Relaxed surfaces of Tl2GeO3 (P-1)

Miller indices refer to the conventional cell with roughly a = 7.8 Å, b = 8.2 Å, c = 9.1 Å, alpha = 109.9°, beta = 99.5°, gamma = 110.9°. A slab's termination, or an adsorbate's site, needn't be the most stable one. Unless it was free, the lattice is the bulk crystal's, which may come from another functional.

A (100) slab with H added as an adsorbate (Ge8HO24Tl16, net moment 1 μB), relaxed in r2SCAN with the first 34 atoms held:
49
Lattice="7.9737 0 0 -3.0857 8.4809 0 0 0 27.3076" pbc="T T F"
Tl 6.533 1.458 5.823
Tl 2.827 0.639 6.092
O -2.333 8.181 6.294
O 4.626 5.558 7.317
Tl 1.473 6.189 7.341
Ge 4.777 7.324 7.508
O 3.131 7.963 7.452
O 5.262 2.694 7.56
O 0.235 8.122 8.304
Ge 5.094 4.208 8.387
Tl 1.816 2.848 8.794
O -1.294 4.664 9.051
O -2.564 7.623 9.156
Tl 5.4 0.932 9.314
O 3.862 4.029 9.637
Ge -0.901 8.016 9.628
O 2.219 1.024 10.531
Tl 2.632 6.005 10.542
O 0.879 4.137 10.75
Ge -0.661 4.957 10.673
O -0.355 6.731 10.749
Tl 4.204 3.071 11.948
Tl 0.447 1.798 12.014
O 6.202 4.611 11.962
O 3.206 5.318 12.846
Tl 0.988 8.13 12.793
Tl 5.205 6.858 12.859
O 1.79 3.197 14.058
Ge 2.096 4.971 14.134
O 0.556 5.792 14.058
O 2.302 0.424 14.277
Tl -1.197 3.924 14.266
Ge 2.336 1.912 15.179
O 5.546 5.899 15.171
Tl 7.132 0.664 15.504
O 3.991 2.335 15.666
O 2.72 5.356 15.757
Tl -0.229 7.035 16.091
Ge 4.34 5.597 16.375
O 1.194 1.838 16.493
Ge 4.628 2.575 17.309
O 6.267 1.95 17.382
O 4.155 7.058 17.414
O 4.74 4.334 17.529
Tl 0.085 3.728 17.775
H 4.922 7.133 18.005
O 3.806 1.745 18.581
Tl 1.574 0.971 18.815
Tl 5.81 0.531 19.389

A (100) slab with H added as an adsorbate (Ge8HO24Tl16, net moment 1 μB), relaxed in r2SCAN with the first 34 atoms held:
49
Lattice="7.9737 0 0 -3.0857 8.4809 0 0 0 27.3076" pbc="T T F"
Tl 6.533 1.458 5.823
Tl 2.827 0.639 6.092
O -2.333 8.181 6.294
O 4.626 5.558 7.317
Tl 1.473 6.189 7.341
Ge 4.777 7.324 7.508
O 3.131 7.963 7.452
O 5.262 2.694 7.56
O 0.235 8.122 8.304
Ge 5.094 4.208 8.387
Tl 1.816 2.848 8.794
O -1.294 4.664 9.051
O -2.564 7.623 9.156
Tl 5.4 0.932 9.314
O 3.862 4.029 9.637
Ge -0.901 8.016 9.628
O 2.219 1.024 10.531
Tl 2.632 6.005 10.542
O 0.879 4.137 10.75
Ge -0.661 4.957 10.673
O -0.355 6.731 10.749
Tl 4.204 3.071 11.948
Tl 0.447 1.798 12.014
O 6.202 4.611 11.962
O 3.206 5.318 12.846
Tl 0.988 8.13 12.793
Tl 5.205 6.858 12.859
O 1.79 3.197 14.058
Ge 2.096 4.971 14.134
O 0.556 5.792 14.058
O 2.302 0.424 14.277
Tl -1.197 3.924 14.266
Ge 2.336 1.912 15.179
O 5.546 5.899 15.171
Tl 7.075 0.611 15.448
O 3.973 2.337 15.71
O 2.739 5.332 15.754
Tl -0.261 6.997 16.037
Ge 4.32 5.818 16.402
O 1.184 1.754 16.49
Ge 4.626 2.778 17.282
O 4.217 7.328 17.258
O 6.126 1.938 17.44
O 4.758 4.508 17.542
Tl 0.13 3.386 18.005
Tl 1.458 0.259 18.57
O 3.537 2.23 18.596
Tl 2.958 8.457 19.031
H 3.314 2.991 19.142
